Relaxed surfaces of NdCrOSeS (C2/m)

Miller indices refer to the conventional cell with roughly a = 11.6 Å, b = 3.8 Å, c = 8.1 Å, beta = 89.8°. A slab's termination, or an adsorbate's site, needn't be the most stable one. Unless it was free, the lattice is the bulk crystal's, which may come from another functional.

A (001) slab (8 Cr, 8 Nd, 8 O, 8 S and 8 Se atoms, net moment 24 μB), relaxed in r2SCAN:
40
Lattice="3.7401 0 0 0 11.608 0 0 0 31.806" pbc="T T F"
S 0 9.178 7.855
S 1.87 1.304 8.006
Cr 0 11.387 8.071
Se 1.87 5.231 9.937
Nd 0 2.592 10.21
Nd 1.87 8.494 10.151
Se 0 11.034 10.416
O 0 7.653 11.231
O 1.87 1.857 11.399
Cr 0 5.71 11.662
Cr 1.87 11.572 11.977
O 0 3.82 12.253
O 1.87 9.621 12.377
Se 1.87 6.273 13.359
Nd 1.87 3.11 13.487
Nd 0 8.799 13.5
Se 0 0.52 13.576
S 0 4.132 15.604
S 1.87 9.919 15.69
Cr 1.87 5.72 15.822
Cr 0 11.478 15.984
S 0 7.279 16.116
S 1.87 1.458 16.202
Se 1.87 5.07 18.23
Nd 0 2.479 18.319
Nd 1.87 8.398 18.306
Se 0 10.924 18.447
O 0 7.576 19.429
O 1.87 1.77 19.553
Cr 0 5.626 19.829
Cr 1.87 11.487 20.144
O 0 3.732 20.407
O 1.87 9.545 20.575
Se 1.87 6.163 21.39
Nd 1.87 2.997 21.596
Nd 0 8.703 21.655
Se 0 0.358 21.869
Cr 1.87 5.811 23.735
S 0 4.286 23.8
S 1.87 8.019 23.951

A (001) slab (4 Cr, 4 Nd, 4 O, 4 S and 4 Se atoms, net moment 12.3 μB), relaxed in r2SCAN with the first 8 atoms held:
20
Lattice="3.7401 0 0 -1.8701 5.804 0 0 0 29.6485" pbc="T T F"
S 0 4.122 13.246
Cr 1.87 5.697 13.496
S 1.87 1.467 13.745
Nd 0 2.53 15.903
Se 1.87 5.097 15.929
O 1.87 1.756 17.082
Cr 0 5.643 17.567
O 0 3.726 18.052
Se 1.87 5.186 7.479
Nd 0 2.693 7.981
O 1.87 1.836 8.864
Cr 0 5.695 9.328
O 0 3.788 9.941
Se 0 0.453 11.002
Nd 1.87 3.022 11.217
Se 0 0.419 19.159
Nd 1.87 2.967 19.297
S 0 4.073 21.388
Cr 1.87 5.645 21.503
S 1.871 1.266 21.818

A (20-1) slab (12 Cr, 12 Nd, 12 O, 12 S and 12 Se atoms, net moment 36 μB), relaxed in r2SCAN:
60
Lattice="7.4802 0 0 -1.8701 10.0624 0 0 0 29.6107" pbc="T T F"
Cr 0.001 6.792 8.047
O 0.003 8.571 8.379
S -0.006 2.544 8.588
S 3.746 2.566 8.595
Se 1.877 5.828 9.035
Se 5.605 5.828 9.038
O 3.738 8.701 9.047
Nd 1.863 9.808 9.16
Nd 5.619 9.796 9.163
Cr 1.854 3.373 9.947
Cr 5.626 3.369 9.95
Se 1.875 1.142 11.138
Nd 3.739 7.271 11.086
Se 5.605 1.138 11.169
O 1.766 8.601 11.188
O 5.713 8.6 11.19
S 3.739 4.171 11.397
Nd 0 7.015 11.395
S 0.001 4.07 11.463
Cr 0.02 0.072 12.504
Cr 3.72 0.069 12.503
S 1.889 6.087 13.383
S 5.592 6.084 13.383
Nd 1.871 3.013 13.617
Nd 5.609 3.002 13.613
O 0.005 1.586 13.747
O 3.735 1.594 13.74
Se 0 9.14 13.908
Se 3.74 9.123 13.853
Cr 0 6.819 14.805
Cr 3.74 6.819 14.805
Se 0 4.499 15.703
Se 3.741 4.516 15.758
O 1.865 1.991 15.864
O 5.615 1.982 15.87
Nd -0.001 0.563 15.994
Nd 3.741 0.574 15.998
S 1.889 7.555 16.228
S 5.591 7.552 16.227
Cr 1.85 3.505 17.107
Cr 5.63 3.507 17.107
S -0.001 9.569 18.148
Nd 0 6.624 18.216
S 3.741 9.468 18.214
Se 3.745 2.439 18.442
O 1.767 5.039 18.421
O 5.714 5.038 18.423
Se -0.005 2.435 18.472
Nd 3.742 6.367 18.525
Cr 0.016 0.203 19.663
Cr 3.724 0.207 19.661
Nd 1.861 3.842 20.447
Nd 5.617 3.831 20.451
O 3.742 4.937 20.563
Se 1.875 7.81 20.573
Se 5.603 7.811 20.576
S 1.876 1.032 21.023
S 5.604 1.01 21.015
O -0.003 5.068 21.232
Cr -0.001 6.847 21.564
